Relaxed structures from a DFT study of the basal ⟨a⟩ edge dislocation in Hf (P63/mmc)

They can include metastable forms and reference structures, such as a clean host or a free molecule. Learned potentials proposed many of the starting structures, and made any amorphous part.

A clean dipole's atoms and cell (Hf372), relaxed in PBEsol:
372
Lattice="49.0341 0 0 0.0722 30.0628 2.7354 0 0 5.4709" pbc="T T T"
Hf 34.627 0.779 0.947
Hf 37.862 0.762 0.948
Hf 41.103 0.832 0.946
Hf 31.379 0.885 0.944
Hf 44.36 0.976 0.941
Hf 28.116 1.05 0.938
Hf 47.62 1.145 0.931
Hf 24.848 1.232 0.928
Hf 1.848 1.319 0.922
Hf 21.57 1.416 0.919
Hf 5.126 1.492 0.914
Hf 18.272 1.593 0.909
Hf 8.424 1.65 0.904
Hf 11.712 1.736 0.888
Hf 14.974 1.717 0.892
Hf 34.674 5.766 0.908
Hf 37.859 5.751 0.908
Hf 41.044 5.811 0.907
Hf 31.489 5.854 0.906
Hf 44.229 5.931 0.905
Hf 28.3 5.993 0.904
Hf 47.42 6.08 0.903
Hf 1.592 6.235 0.901
Hf 25.099 6.152 0.902
Hf 21.871 6.313 0.9
Hf 4.832 6.386 0.898
Hf 8.143 6.537 0.888
Hf 18.584 6.474 0.893
Hf 15.17 6.629 0.88
Hf 11.611 6.662 0.879
Hf 6.66 4.031 1.736
Hf 20.051 3.958 1.747
Hf 16.715 4.142 1.709
Hf 10.005 4.197 1.701
Hf 13.359 4.254 1.693
Hf 36.327 18.238 1.729
Hf 33.04 3.311 1.81
Hf 36.254 3.256 1.813
Hf 39.469 3.279 1.813
Hf 29.819 3.436 1.803
Hf 42.684 3.377 1.807
Hf 45.909 3.524 1.799
Hf 26.586 3.599 1.792
Hf 0.11 3.688 1.788
Hf 23.336 3.774 1.776
Hf 3.365 3.856 1.77
Hf 36.28 8.243 1.803
Hf 33.128 8.298 1.805
Hf 39.434 8.267 1.804
Hf 29.983 8.416 1.807
Hf 42.583 8.362 1.806
Hf 45.723 8.5 1.809
Hf 26.849 8.567 1.811
Hf 23.733 8.729 1.826
Hf 48.853 8.653 1.815
Hf 2.928 8.809 1.835
Hf 36.304 13.237 1.789
Hf 33.212 13.309 1.796
Hf 39.399 13.27 1.792
Hf 42.483 13.39 1.805
Hf 30.136 13.455 1.812
Hf 27.072 13.629 1.83
Hf 45.555 13.551 1.82
Hf 48.62 13.72 1.838
Hf 33.328 18.347 1.77
Hf 39.335 18.288 1.757
Hf 30.324 18.538 1.805
Hf 42.334 18.459 1.794
Hf 45.359 18.644 1.818
Hf 27.29 18.728 1.825
Hf 48.418 18.813 1.832
Hf 24.225 18.903 1.838
Hf 2.466 18.976 1.842
Hf 5.563 19.131 1.849
Hf 21.139 19.069 1.846
Hf 20.654 8.901 1.865
Hf 5.993 8.978 1.887
Hf 24.016 13.808 1.85
Hf 2.645 13.891 1.858
Hf 20.968 13.991 1.874
Hf 5.695 14.066 1.882
Hf 8.745 14.232 1.899
Hf 17.922 14.173 1.895
Hf 11.805 14.338 1.905
Hf 14.868 14.314 1.903
Hf 18.037 19.217 1.85
Hf 8.673 19.261 1.851
Hf 11.794 19.331 1.851
Hf 14.921 19.315 1.851
Hf 17.644 9.103 1.955
Hf 8.973 9.179 1.989
Hf 14.739 9.31 2.055
Hf 11.859 9.359 2.061
Hf 36.35 20.696 3.398
Hf 39.228 20.797 3.414
Hf 33.472 20.865 3.446
Hf 42.154 21 3.524
Hf 19.923 1.507 3.649
Hf 6.773 1.575 3.645
Hf 10.073 1.707 3.631
Hf 13.341 1.739 3.622
Hf 16.619 1.667 3.637
Hf 36.267 5.749 3.644
Hf 33.082 5.802 3.642
Hf 39.451 5.772 3.643
Hf 29.895 5.919 3.641
Hf 42.635 5.865 3.642
Hf 45.823 6.003 3.64
Hf 26.701 6.072 3.638
Hf 23.489 6.233 3.636
Hf 49.021 6.158 3.638
Hf 3.206 6.311 3.635
Hf 20.237 6.393 3.633
Hf 6.475 6.46 3.631
Hf 9.85 6.611 3.616
Hf 16.901 6.558 3.621
Hf 13.392 6.672 3.616
Hf 36.292 10.741 3.607
Hf 33.169 10.803 3.607
Hf 39.418 10.769 3.606
Hf 30.06 10.93 3.609
Hf 42.534 10.873 3.607
Hf 45.638 11.019 3.612
Hf 26.966 11.091 3.615
Hf 48.728 11.179 3.621
Hf 2.767 11.344 3.632
Hf 23.89 11.262 3.626
Hf 20.84 11.443 3.642
Hf 5.81 11.52 3.65
Hf 36.315 15.733 3.551
Hf 33.253 15.824 3.557
Hf 39.378 15.776 3.556
Hf 42.432 15.922 3.566
Hf 30.205 15.994 3.572
Hf 45.48 16.097 3.588
Hf 27.16 16.179 3.596
Hf 48.534 16.269 3.61
Hf 2.562 16.439 3.629
Hf 24.108 16.36 3.618
Hf 21.048 16.538 3.637
Hf 5.63 16.606 3.645
Hf 30.515 21.081 3.555
Hf 45.183 21.184 3.603
Hf 27.464 21.265 3.617
Hf 48.273 21.344 3.636
Hf 24.362 21.431 3.641
Hf 2.36 21.498 3.647
Hf 21.235 21.589 3.649
Hf 8.574 26.755 3.647
Hf 11.787 26.818 3.645
Hf 15.002 26.803 3.645
Hf 33.005 0.822 3.681
Hf 36.245 0.76 3.684
Hf 39.481 0.785 3.682
Hf 42.73 0.898 3.679
Hf 29.748 0.964 3.677
Hf 26.482 1.141 3.668
Hf 45.99 1.059 3.672
Hf 0.216 1.232 3.662
Hf 23.212 1.325 3.659
Hf 3.483 1.406 3.654
Hf 17.824 11.639 3.669
Hf 8.82 11.705 3.681
Hf 11.816 11.834 3.722
Hf 14.83 11.807 3.71
Hf 17.979 16.702 3.654
Hf 8.707 16.752 3.66
Hf 11.799 16.835 3.668
Hf 14.893 16.816 3.667
Hf 5.496 21.646 3.651
Hf 18.096 21.726 3.652
Hf 8.641 21.767 3.653
Hf 11.793 21.83 3.655
Hf 14.947 21.815 3.654
Hf 31.258 26.027 3.729
Hf 41.319 25.956 3.742
Hf 44.643 26.131 3.704
Hf 27.949 26.213 3.694
Hf 47.915 26.302 3.678
Hf 24.685 26.392 3.672
Hf 2.123 26.469 3.664
Hf 5.354 26.627 3.655
Hf 21.445 26.563 3.66
Hf 18.218 26.711 3.65
Hf 37.963 25.828 3.765
Hf 34.611 25.861 3.761
Hf 11.683 4.247 4.428
Hf 15.035 4.217 4.432
Hf 34.647 3.274 4.548
Hf 37.862 3.257 4.548
Hf 41.075 3.32 4.546
Hf 31.431 3.366 4.542
Hf 44.295 3.447 4.539
Hf 28.204 3.514 4.533
Hf 47.525 3.606 4.53
Hf 24.964 3.686 4.52
Hf 1.733 3.772 4.516
Hf 5.005 3.943 4.49
Hf 21.699 3.865 4.499
Hf 8.328 4.118 4.452
Hf 18.389 4.051 4.463
Hf 37.857 8.245 4.539
Hf 34.703 8.261 4.539
Hf 41.009 8.308 4.541
Hf 31.554 8.351 4.541
Hf 44.154 8.428 4.543
Hf 28.415 8.489 4.544
Hf 47.29 8.576 4.547
Hf 37.851 13.24 4.525
Hf 34.757 13.261 4.527
Hf 40.943 13.322 4.533
Hf 31.672 13.376 4.539
Hf 44.02 13.468 4.548
Hf 37.835 18.242 4.469
Hf 34.822 18.27 4.484
Hf 31.828 18.439 4.525
Hf 40.831 18.369 4.512
Hf 43.841 18.554 4.543
Hf 13.383 24.327 4.55
Hf 42.875 28.499 4.548
Hf 29.724 28.571 4.543
Hf 46.165 28.668 4.54
Hf 0.399 28.842 4.532
Hf 26.437 28.753 4.534
Hf 23.166 28.937 4.525
Hf 3.659 29.015 4.522
Hf 19.9 29.114 4.516
Hf 6.918 29.176 4.514
Hf 10.168 29.29 4.511
Hf 13.404 29.316 4.51
Hf 16.643 29.256 4.512
Hf 25.288 8.647 4.552
Hf 1.377 8.73 4.558
Hf 22.187 8.813 4.576
Hf 4.468 8.89 4.59
Hf 19.137 8.997 4.639
Hf 28.602 13.54 4.556
Hf 47.088 13.635 4.564
Hf 25.543 13.718 4.575
Hf 1.116 13.805 4.583
Hf 22.491 13.899 4.597
Hf 4.171 13.977 4.606
Hf 19.446 14.084 4.621
Hf 7.219 14.152 4.627
Hf 10.273 14.299 4.638
Hf 13.336 14.344 4.642
Hf 16.398 14.254 4.636
Hf 28.811 18.635 4.552
Hf 46.884 18.73 4.561
Hf 25.761 18.816 4.568
Hf 0.922 18.895 4.573
Hf 22.685 18.987 4.578
Hf 4.013 19.055 4.581
Hf 19.59 19.147 4.584
Hf 7.116 19.202 4.586
Hf 10.232 19.306 4.587
Hf 13.358 19.335 4.586
Hf 16.481 19.274 4.587
Hf 36.25 23.405 4.577
Hf 32.745 23.52 4.572
Hf 39.795 23.464 4.576
Hf 43.172 23.614 4.563
Hf 29.411 23.684 4.56
Hf 26.159 23.845 4.557
Hf 46.443 23.764 4.558
Hf 0.628 23.917 4.556
Hf 22.948 24.006 4.554
Hf 3.826 24.071 4.554
Hf 7.014 24.209 4.552
Hf 19.754 24.158 4.552
Hf 10.198 24.303 4.55
Hf 16.568 24.275 4.551
Hf 36.308 28.337 4.571
Hf 33.028 28.411 4.555
Hf 39.575 28.368 4.562
Hf 7.498 9.073 4.669
Hf 16.181 9.213 4.749
Hf 10.426 9.276 4.778
Hf 13.303 9.382 4.794
Hf 37.795 20.713 6.133
Hf 34.915 20.769 6.138
Hf 40.68 20.894 6.203
Hf 32.009 20.976 6.239
Hf 37.856 10.744 6.342
Hf 34.729 10.762 6.342
Hf 40.978 10.813 6.342
Hf 31.613 10.861 6.343
Hf 44.088 10.943 6.345
Hf 28.511 11.008 6.347
Hf 37.846 15.737 6.288
Hf 34.783 15.763 6.29
Hf 40.907 15.842 6.294
Hf 31.729 15.905 6.299
Hf 43.956 16.008 6.311
Hf 28.684 16.087 6.319
Hf 47.006 16.183 6.335
Hf 25.635 16.27 6.343
Hf 43.659 21.096 6.306
Hf 28.998 21.177 6.328
Hf 47.185 11.098 6.352
Hf 25.426 11.175 6.355
Hf 1.233 11.261 6.361
Hf 4.292 11.43 6.375
Hf 22.361 11.35 6.368
Hf 19.327 11.54 6.389
Hf 7.318 11.614 6.399
Hf 16.324 11.731 6.423
Hf 10.317 11.786 6.436
Hf 1.031 16.354 6.356
Hf 22.579 16.449 6.364
Hf 4.096 16.523 6.373
Hf 19.515 16.623 6.381
Hf 7.167 16.684 6.388
Hf 10.252 16.805 6.401
Hf 13.346 16.839 6.404
Hf 16.438 16.768 6.397
Hf 25.917 21.349 6.368
Hf 46.723 21.265 6.358
Hf 0.797 21.422 6.378
Hf 22.801 21.511 6.382
Hf 3.927 21.574 6.385
Hf 7.067 21.712 6.387
Hf 19.667 21.662 6.386
Hf 10.216 21.808 6.389
Hf 13.37 21.833 6.39
Hf 16.522 21.779 6.389
Hf 29.596 26.121 6.445
Hf 46.284 26.218 6.424
Hf 26.313 26.304 6.417
Hf 0.504 26.386 6.405
Hf 23.063 26.479 6.401
Hf 3.739 26.55 6.395
Hf 19.83 26.642 6.39
Hf 6.965 26.697 6.386
Hf 10.18 26.796 6.381
Hf 13.395 26.82 6.38
Hf 16.609 26.766 6.383
Hf 13.325 11.838 6.466
Hf 36.288 25.823 6.501
Hf 32.932 25.936 6.484
Hf 39.641 25.877 6.493
Hf 42.988 26.043 6.458
Hf 8.545 29.242 7.248
Hf 18.27 29.192 7.249
Hf 11.787 29.314 7.246
Hf 15.022 29.297 7.246
Hf 34.474 23.448 7.314
Hf 38.031 23.412 7.313
Hf 41.504 23.537 7.305
Hf 31.062 23.604 7.3
Hf 44.816 23.689 7.295
Hf 27.778 23.764 7.293
Hf 48.057 23.84 7.293
Hf 24.55 23.926 7.291
Hf 2.229 23.994 7.29
Hf 5.421 24.144 7.288
Hf 21.349 24.085 7.289
Hf 18.16 24.223 7.287
Hf 8.606 24.264 7.287
Hf 11.79 24.325 7.285
Hf 14.975 24.31 7.285
Hf 37.937 28.339 7.306
Hf 34.674 28.36 7.301
Hf 41.223 28.424 7.289
Hf 31.375 28.484 7.284
Hf 44.522 28.582 7.28
Hf 28.078 28.662 7.274
Hf 24.8 28.846 7.265
Hf 47.801 28.755 7.271
Hf 2.029 28.929 7.263
Hf 21.533 29.028 7.255
Hf 5.289 29.098 7.253

A clean dipole's atoms and cell (Hf372), relaxed in PBEsol:
372
Lattice="49.0449 0 0 0.0854 30.0604 2.7354 0 0 5.4709" pbc="T T T"
Hf 31.494 0.863 0.95
Hf 28.23 1.025 0.944
Hf 44.477 0.988 0.944
Hf 24.962 1.207 0.934
Hf 47.737 1.158 0.935
Hf 1.955 1.33 0.926
Hf 21.684 1.392 0.924
Hf 5.235 1.502 0.918
Hf 18.387 1.571 0.915
Hf 8.536 1.657 0.908
Hf 11.82 1.733 0.892
Hf 15.085 1.704 0.899
Hf 37.969 5.747 0.913
Hf 31.597 5.835 0.911
Hf 34.783 5.754 0.913
Hf 41.153 5.816 0.911
Hf 44.34 5.94 0.91
Hf 28.408 5.969 0.909
Hf 25.208 6.128 0.907
Hf 47.533 6.091 0.908
Hf 1.696 6.244 0.905
Hf 21.983 6.29 0.905
Hf 4.941 6.394 0.902
Hf 8.261 6.545 0.892
Hf 18.703 6.451 0.899
Hf 15.306 6.61 0.885
Hf 11.751 6.663 0.887
Hf 34.739 0.767 0.952
Hf 37.975 0.759 0.952
Hf 41.219 0.84 0.95
Hf 6.773 4.041 1.737
Hf 16.835 4.118 1.716
Hf 10.123 4.204 1.703
Hf 13.477 4.244 1.698
Hf 36.422 18.23 1.731
Hf 36.366 3.248 1.817
Hf 33.151 3.295 1.816
Hf 39.58 3.28 1.817
Hf 29.931 3.413 1.808
Hf 42.797 3.386 1.811
Hf 46.024 3.536 1.803
Hf 26.698 3.574 1.798
Hf 0.215 3.7 1.792
Hf 23.449 3.749 1.782
Hf 3.473 3.867 1.772
Hf 20.167 3.933 1.755
Hf 36.387 8.235 1.807
Hf 33.233 8.282 1.809
Hf 39.541 8.269 1.809
Hf 30.087 8.394 1.811
Hf 42.69 8.37 1.811
Hf 26.952 8.543 1.815
Hf 45.83 8.51 1.814
Hf 23.832 8.704 1.828
Hf 48.959 8.663 1.82
Hf 3.021 8.819 1.842
Hf 36.406 13.229 1.794
Hf 33.313 13.29 1.8
Hf 39.502 13.274 1.798
Hf 30.234 13.429 1.815
Hf 42.585 13.4 1.811
Hf 27.169 13.602 1.832
Hf 45.657 13.563 1.826
Hf 48.722 13.731 1.844
Hf 33.418 18.319 1.77
Hf 39.426 18.299 1.766
Hf 30.417 18.508 1.806
Hf 42.428 18.474 1.802
Hf 27.387 18.701 1.828
Hf 45.459 18.656 1.824
Hf 48.522 18.823 1.837
Hf 24.325 18.878 1.841
Hf 2.563 18.984 1.847
Hf 20.748 8.876 1.865
Hf 6.081 8.989 1.898
Hf 24.112 13.782 1.853
Hf 2.736 13.901 1.865
Hf 21.062 13.966 1.877
Hf 5.787 14.075 1.888
Hf 18.017 14.149 1.898
Hf 8.838 14.239 1.904
Hf 11.9 14.334 1.911
Hf 14.964 14.297 1.907
Hf 21.241 19.046 1.85
Hf 5.662 19.138 1.853
Hf 18.14 19.197 1.855
Hf 8.774 19.263 1.856
Hf 11.898 19.326 1.855
Hf 15.024 19.301 1.856
Hf 17.729 9.075 1.95
Hf 9.053 9.191 2.003
Hf 14.814 9.284 2.056
Hf 11.935 9.368 2.063
Hf 36.43 20.681 3.405
Hf 33.552 20.833 3.438
Hf 39.306 20.813 3.43
Hf 42.247 21.016 3.541
Hf 30.608 21.051 3.549
Hf 6.884 1.585 3.649
Hf 16.733 1.648 3.644
Hf 10.184 1.709 3.634
Hf 13.449 1.731 3.627
Hf 36.376 5.741 3.649
Hf 33.19 5.786 3.647
Hf 39.561 5.773 3.648
Hf 30.004 5.897 3.646
Hf 42.746 5.873 3.646
Hf 26.81 6.048 3.644
Hf 45.935 6.014 3.644
Hf 0.089 6.168 3.642
Hf 23.6 6.209 3.641
Hf 3.312 6.32 3.64
Hf 20.352 6.37 3.638
Hf 6.588 6.468 3.634
Hf 17.027 6.535 3.627
Hf 9.979 6.615 3.622
Hf 13.536 6.661 3.621
Hf 36.397 10.733 3.612
Hf 33.273 10.785 3.611
Hf 39.523 10.771 3.611
Hf 30.161 10.907 3.613
Hf 42.639 10.881 3.612
Hf 45.742 11.03 3.618
Hf 27.065 11.065 3.619
Hf 23.986 11.236 3.63
Hf 48.832 11.19 3.627
Hf 2.858 11.354 3.638
Hf 20.933 11.417 3.645
Hf 36.414 15.724 3.556
Hf 33.351 15.8 3.562
Hf 39.478 15.782 3.56
Hf 42.531 15.934 3.573
Hf 30.301 15.966 3.575
Hf 45.58 16.109 3.595
Hf 27.256 16.152 3.598
Hf 24.205 16.334 3.621
Hf 48.637 16.28 3.617
Hf 2.656 16.448 3.636
Hf 21.146 16.513 3.64
Hf 27.564 21.24 3.617
Hf 45.287 21.194 3.613
Hf 24.467 21.407 3.644
Hf 48.383 21.352 3.643
Hf 11.902 26.812 3.649
Hf 33.119 0.804 3.686
Hf 36.357 0.752 3.688
Hf 39.595 0.788 3.687
Hf 29.863 0.939 3.683
Hf 42.847 0.909 3.683
Hf 26.597 1.115 3.674
Hf 46.108 1.072 3.675
Hf 0.323 1.244 3.666
Hf 23.325 1.3 3.665
Hf 3.592 1.417 3.657
Hf 20.038 1.483 3.655
Hf 5.899 11.531 3.657
Hf 17.913 11.614 3.671
Hf 8.908 11.713 3.688
Hf 11.906 11.83 3.731
Hf 14.918 11.789 3.71
Hf 5.726 16.614 3.652
Hf 18.077 16.68 3.657
Hf 8.805 16.756 3.666
Hf 11.898 16.831 3.673
Hf 14.993 16.801 3.671
Hf 2.463 21.506 3.652
Hf 21.342 21.566 3.653
Hf 5.6 21.652 3.656
Hf 18.203 21.707 3.657
Hf 8.747 21.768 3.658
Hf 11.9 21.825 3.66
Hf 15.054 21.802 3.659
Hf 31.395 25.998 3.739
Hf 41.459 25.968 3.742
Hf 44.776 26.142 3.704
Hf 28.077 26.186 3.702
Hf 48.043 26.312 3.681
Hf 24.807 26.366 3.679
Hf 2.239 26.477 3.667
Hf 21.564 26.539 3.666
Hf 5.469 26.634 3.659
Hf 18.335 26.691 3.656
Hf 8.688 26.756 3.651
Hf 15.118 26.79 3.65
Hf 34.751 25.838 3.767
Hf 38.104 25.829 3.769
Hf 11.802 4.246 4.433
Hf 15.156 4.198 4.438
Hf 31.542 3.346 4.548
Hf 28.316 3.49 4.538
Hf 44.41 3.457 4.542
Hf 47.641 3.617 4.533
Hf 25.076 3.661 4.526
Hf 1.84 3.783 4.518
Hf 21.814 3.84 4.506
Hf 5.116 3.954 4.492
Hf 18.508 4.027 4.471
Hf 8.445 4.127 4.453
Hf 34.809 8.249 4.543
Hf 37.964 8.242 4.543
Hf 31.659 8.331 4.545
Hf 41.116 8.313 4.545
Hf 44.261 8.437 4.548
Hf 28.518 8.466 4.548
Hf 34.859 13.246 4.531
Hf 37.954 13.238 4.53
Hf 41.045 13.33 4.539
Hf 31.771 13.352 4.542
Hf 37.929 18.24 4.48
Hf 34.914 18.251 4.483
Hf 31.92 18.41 4.526
Hf 40.925 18.382 4.521
Hf 43.939 18.568 4.55
Hf 29.856 28.543 4.549
Hf 26.564 28.726 4.539
Hf 46.297 28.679 4.544
Hf 0.518 28.852 4.535
Hf 23.291 28.911 4.53
Hf 3.778 29.023 4.526
Hf 20.023 29.089 4.521
Hf 7.038 29.182 4.518
Hf 16.764 29.237 4.516
Hf 10.286 29.288 4.516
Hf 13.522 29.306 4.514
Hf 34.758 3.262 4.552
Hf 37.974 3.254 4.553
Hf 41.188 3.325 4.55
Hf 25.389 8.623 4.555
Hf 47.397 8.586 4.552
Hf 1.472 8.74 4.564
Hf 22.284 8.788 4.578
Hf 4.559 8.9 4.599
Hf 19.227 8.971 4.636
Hf 28.7 13.514 4.559
Hf 44.122 13.48 4.554
Hf 47.19 13.647 4.57
Hf 25.639 13.692 4.578
Hf 1.208 13.816 4.589
Hf 22.586 13.873 4.6
Hf 4.263 13.988 4.612
Hf 19.54 14.059 4.624
Hf 7.312 14.16 4.633
Hf 16.493 14.232 4.64
Hf 10.367 14.302 4.643
Hf 13.432 14.333 4.646
Hf 28.906 18.607 4.554
Hf 46.987 18.741 4.567
Hf 25.859 18.791 4.571
Hf 1.018 18.904 4.578
Hf 22.785 18.963 4.582
Hf 4.111 19.063 4.586
Hf 19.692 19.125 4.589
Hf 7.217 19.206 4.591
Hf 10.335 19.305 4.591
Hf 13.462 19.325 4.591
Hf 16.584 19.257 4.591
Hf 36.419 23.393 4.58
Hf 32.889 23.494 4.577
Hf 39.949 23.472 4.581
Hf 43.306 23.623 4.567
Hf 29.539 23.66 4.565
Hf 26.279 23.821 4.561
Hf 46.569 23.772 4.563
Hf 0.74 23.924 4.56
Hf 23.063 23.983 4.559
Hf 3.936 24.078 4.558
Hf 19.867 24.137 4.557
Hf 7.124 24.213 4.556
Hf 10.309 24.301 4.554
Hf 13.494 24.318 4.554
Hf 16.68 24.258 4.555
Hf 36.435 28.327 4.576
Hf 33.161 28.388 4.562
Hf 39.708 28.371 4.564
Hf 43.01 28.509 4.552
Hf 7.582 9.086 4.682
Hf 16.26 9.186 4.743
Hf 10.501 9.287 4.787
Hf 13.38 9.367 4.8
Hf 34.989 20.737 6.142
Hf 37.87 20.726 6.137
Hf 32.093 20.942 6.231
Hf 40.764 20.912 6.222
Hf 34.834 10.748 6.347
Hf 37.961 10.741 6.347
Hf 31.715 10.839 6.347
Hf 41.082 10.819 6.347
Hf 34.882 15.746 6.294
Hf 37.946 15.737 6.294
Hf 31.825 15.878 6.302
Hf 41.005 15.853 6.3
Hf 44.055 16.022 6.319
Hf 28.779 16.059 6.321
Hf 25.732 16.243 6.345
Hf 47.108 16.195 6.342
Hf 29.095 21.149 6.326
Hf 43.758 21.109 6.32
Hf 28.611 10.984 6.351
Hf 44.192 10.953 6.35
Hf 25.523 11.15 6.359
Hf 47.288 11.109 6.357
Hf 1.325 11.271 6.367
Hf 22.456 11.325 6.372
Hf 4.383 11.441 6.382
Hf 19.419 11.514 6.392
Hf 7.406 11.625 6.406
Hf 16.413 11.707 6.425
Hf 10.404 11.792 6.445
Hf 1.123 16.364 6.363
Hf 22.676 16.424 6.366
Hf 4.19 16.533 6.379
Hf 19.613 16.6 6.385
Hf 7.264 16.691 6.394
Hf 16.538 16.749 6.4
Hf 10.351 16.805 6.406
Hf 13.446 16.83 6.409
Hf 26.021 21.325 6.37
Hf 46.83 21.274 6.367
Hf 0.898 21.429 6.384
Hf 22.907 21.488 6.386
Hf 4.03 21.581 6.39
Hf 19.774 21.641 6.391
Hf 7.173 21.716 6.392
Hf 10.323 21.806 6.394
Hf 13.478 21.824 6.395
Hf 16.63 21.762 6.393
Hf 46.414 26.228 6.426
Hf 26.438 26.277 6.424
Hf 0.621 26.395 6.409
Hf 23.184 26.454 6.407
Hf 3.855 26.558 6.398
Hf 19.948 26.62 6.396
Hf 7.08 26.702 6.39
Hf 16.726 26.749 6.388
Hf 10.295 26.794 6.385
Hf 13.51 26.811 6.385
Hf 13.416 11.829 6.467
Hf 36.428 25.812 6.505
Hf 33.071 25.908 6.492
Hf 39.783 25.887 6.495
Hf 29.728 26.092 6.455
Hf 43.125 26.055 6.458
Hf 11.905 29.308 7.25
Hf 34.636 23.427 7.316
Hf 38.2 23.415 7.319
Hf 41.645 23.547 7.308
Hf 31.197 23.577 7.306
Hf 27.901 23.74 7.298
Hf 44.945 23.697 7.3
Hf 48.18 23.847 7.297
Hf 24.668 23.902 7.296
Hf 2.34 24.002 7.294
Hf 5.531 24.149 7.292
Hf 21.464 24.062 7.293
Hf 18.273 24.204 7.291
Hf 8.717 24.265 7.291
Hf 11.902 24.319 7.289
Hf 15.087 24.297 7.29
Hf 34.803 28.344 7.308
Hf 38.066 28.335 7.309
Hf 41.359 28.432 7.292
Hf 31.509 28.458 7.289
Hf 28.207 28.633 7.279
Hf 44.656 28.593 7.283
Hf 24.926 28.818 7.27
Hf 47.932 28.766 7.275
Hf 2.148 28.938 7.266
Hf 21.657 29.002 7.26
Hf 5.408 29.106 7.257
Hf 8.664 29.245 7.252
Hf 18.392 29.17 7.253
Hf 15.142 29.283 7.251
